Relaxed structures: Pnnm PtO2(110) on P21/c TaON(11-1)

2 cells of PtO2(110) on 1 of TaON(11-1), with [001] along [101]; the film is strained by +4.1% and −1.0% in the plane and −0.7% along its normal. The learned potential PET-MAD placed the film on the substrate, for up to three pairs of terminations. DFT then relaxed up to 6 Å on each side of the interface, with the rest of the substrate held and the rest of the film rigid, and the same atoms of each slab alone.

The interface (24 N, 80 O, 28 Pt and 24 Ta atoms), relaxed in r2SCAN+rVV10:
156
Lattice="6.5438 0 0 3.1038 6.3443 0 0 0 53.76" pbc="T T F"
O 4.089 2.143 7.014
N 1.186 1.317 7.312
N 5.754 4.385 7.356
O 5.665 0.135 7.77
Ta 5.869 2.36 7.781
Ta 4.271 5.789 8.024
O 2.901 4.214 8.063
Ta 7.475 5.063 8.327
Ta 2.66 2.187 8.359
N 3.007 0.143 8.793
N 7.354 3.153 9.031
O 4.774 2.341 9.379
O 3.967 6.031 9.955
N 7.826 5.365 10.344
N 2.562 2.02 10.529
Ta 5.969 6.264 10.834
O 5.7 4.272 11.044
Ta 7.719 3.397 11.075
Ta 4.399 2.723 11.301
O 6.407 1.862 11.387
Ta 9.214 6.247 11.574
N 3.019 4.136 11.83
N 4.255 0.787 12.057
O 1.554 0.071 12.389
O 7.421 3.72 13.061
N 4.733 3.007 13.395
N 9.066 6.002 13.626
Ta 2.867 3.895 13.883
O 2.597 1.918 14.113
Ta 4.587 1.079 14.156
Ta 1.284 0.357 14.358
O 6.378 5.863 14.401
Ta 6.108 3.886 14.632
N 6.453 1.779 14.889
N 4.242 4.774 15.119
O 8.098 4.061 15.453
O 4.317 1.366 16.126
N 1.629 0.652 16.46
N 5.963 3.648 16.691
Ta 6.307 1.541 16.948
Ta 4.587 5.069 17.221
O 9.141 5.908 17.178
Ta 7.828 4.348 17.423
O 3.274 3.509 17.466
Ta 3.004 1.532 17.697
N 6.453 5.769 17.954
N 7.683 2.42 18.184
O 4.994 1.707 18.518
O 4.317 5.356 19.191
N 8.174 4.653 19.526
N 2.858 1.286 19.755
Ta 6.307 5.532 20.009
O 6.027 3.562 20.221
Ta 1.474 2.712 20.279
O 6.711 1.159 20.531
Ta 4.714 2.005 20.486
Ta 3.018 5.507 20.774
N 3.322 3.403 21.022
N 4.597 0.066 21.264
O 4.988 5.711 21.581
O 7.727 3.053 22.243
N 5.025 2.364 22.547
N 2.879 5.194 22.846
Ta 3.184 3.158 23.127
Ta 4.933 0.346 23.298
O 2.955 1.193 23.377
O 6.642 5.172 23.614
Ta 4.701 5.951 23.567
N 6.763 1.089 23.788
Ta 6.462 3.073 23.819
N 4.639 3.91 24.494
O 1.761 3.435 24.609
O 4.915 0.299 25.395
O 1.721 0.142 25.516
O 6.482 2.457 26.134
O 3.243 2.414 26.37
Pt 4.816 3.67 26.545
Pt 6.572 0.437 26.615
Pt 8.156 3.603 26.586
Pt 3.325 0.422 26.655
O 3.193 4.811 26.949
O 6.494 4.798 26.864
O 1.657 0.759 27.799
O 4.965 0.787 27.782
O 4.855 3.386 28.573
O 8.105 3.413 28.576
O 3.14 5.655 29.503
O 6.409 5.656 29.481
Pt 1.657 0.5 29.761
Pt 4.937 0.501 29.757
Pt 3.211 3.664 29.752
Pt 6.476 3.669 29.752
O 3.284 1.685 30.021
O 6.556 1.688 30.03
O 4.841 3.929 30.931
O 8.113 3.929 30.931
O 1.654 0.262 31.728
O 4.926 0.262 31.728
O 3.219 2.499 32.649
O 6.49 2.499 32.649
Pt 3.29 0.52 32.912
Pt 6.562 0.52 32.912
Pt 4.84 3.694 32.914
Pt 8.112 3.694 32.914
O 3.191 4.888 33.188
O 6.463 4.888 33.188
O 1.653 0.774 34.099
O 4.925 0.774 34.099
O 4.842 3.451 34.896
O 8.114 3.451 34.896
O 3.134 5.688 35.817
O 6.406 5.688 35.817
Pt 1.652 0.538 36.083
Pt 4.924 0.538 36.083
Pt 3.205 3.709 36.08
Pt 6.477 3.709 36.08
O 3.275 1.733 36.356
O 6.546 1.733 36.356
O 4.84 3.962 37.267
O 8.112 3.962 37.267
O 1.653 0.295 38.065
O 4.925 0.295 38.065
O 3.218 2.532 38.985
O 6.49 2.532 38.985
Pt 3.289 0.553 39.248
Pt 6.561 0.553 39.248
Pt 4.84 3.727 39.251
Pt 8.111 3.727 39.251
O 3.19 4.921 39.524
O 6.462 4.921 39.524
O 1.652 0.807 40.435
O 4.924 0.807 40.435
O 4.841 3.484 41.233
O 8.113 3.484 41.233
O 3.127 5.714 42.171
O 6.399 5.714 42.171
Pt 1.645 0.559 42.419
Pt 4.917 0.559 42.419
Pt 3.203 3.728 42.414
Pt 6.475 3.728 42.414
O 3.27 1.752 42.679
O 6.542 1.752 42.679
O 4.838 3.957 43.606
O 8.11 3.957 43.606
O 1.637 0.321 44.374
O 4.909 0.321 44.374
Pt 3.272 0.449 45.595
Pt 6.544 0.449 45.595
O 3.203 2.436 45.649
O 6.474 2.436 45.649
Pt 4.822 3.629 45.599
Pt 8.094 3.629 45.599
O 3.172 4.816 45.839
O 6.444 4.816 45.839
O 1.636 0.518 46.758
O 4.908 0.518 46.758

The strained slab of Pnnm PtO2(110) alone (56 O and 28 Pt atoms), relaxed in r2SCAN+rVV10:
84
Lattice="6.5438 0 0 3.1038 6.3443 0 0 0 34.56" pbc="T T F"
O 1.674 0.527 6.589
O 4.945 0.527 6.589
O 3.242 2.559 7.526
O 6.514 2.559 7.526
O 3.209 4.933 7.649
O 6.481 4.933 7.648
Pt 3.309 0.575 7.766
Pt 6.581 0.575 7.766
Pt 4.863 3.744 7.815
Pt 8.135 3.744 7.815
O 1.671 0.676 8.97
O 4.943 0.676 8.97
O 4.847 3.395 9.778
O 8.119 3.395 9.778
O 3.143 5.591 10.648
O 6.415 5.591 10.648
Pt 1.664 0.445 10.94
Pt 4.936 0.445 10.94
Pt 3.212 3.612 10.969
Pt 6.484 3.612 10.969
O 3.287 1.628 11.226
O 6.559 1.628 11.226
O 4.847 3.85 12.129
O 8.119 3.85 12.129
O 1.66 0.183 12.927
O 4.932 0.183 12.927
O 3.224 2.42 13.847
O 6.496 2.42 13.847
Pt 3.295 0.441 14.11
Pt 6.567 0.441 14.11
Pt 4.846 3.615 14.113
Pt 8.118 3.615 14.113
O 3.196 4.809 14.386
O 6.468 4.809 14.386
O 1.658 0.695 15.297
O 4.93 0.695 15.297
O 4.847 3.371 16.095
O 8.119 3.371 16.095
O 3.139 5.609 17.015
O 6.411 5.609 17.015
Pt 1.657 0.459 17.281
Pt 4.929 0.459 17.281
Pt 3.211 3.63 17.278
Pt 6.483 3.63 17.278
O 3.28 1.653 17.554
O 6.552 1.653 17.554
O 4.846 3.883 18.465
O 8.118 3.883 18.465
O 1.659 0.216 19.263
O 4.931 0.216 19.263
O 3.223 2.453 20.183
O 6.495 2.453 20.183
Pt 3.294 0.474 20.446
Pt 6.566 0.474 20.446
Pt 4.845 3.648 20.449
Pt 8.117 3.648 20.449
O 3.196 4.842 20.722
O 6.467 4.842 20.722
O 1.657 0.728 21.633
O 4.929 0.728 21.633
O 4.846 3.404 22.431
O 8.118 3.404 22.431
O 3.133 5.634 23.369
O 6.404 5.634 23.369
Pt 1.651 0.479 23.617
Pt 4.923 0.479 23.617
Pt 3.208 3.649 23.612
Pt 6.48 3.649 23.612
O 3.276 1.673 23.877
O 6.547 1.673 23.877
O 4.843 3.878 24.804
O 8.115 3.878 24.804
O 1.642 0.241 25.572
O 4.914 0.241 25.572
Pt 3.277 0.37 26.793
Pt 6.549 0.37 26.793
O 3.208 2.357 26.847
O 6.48 2.357 26.847
Pt 4.828 3.55 26.797
Pt 8.099 3.55 26.797
O 3.178 4.737 27.037
O 6.449 4.737 27.037
O 1.641 0.439 27.956
O 4.913 0.439 27.956
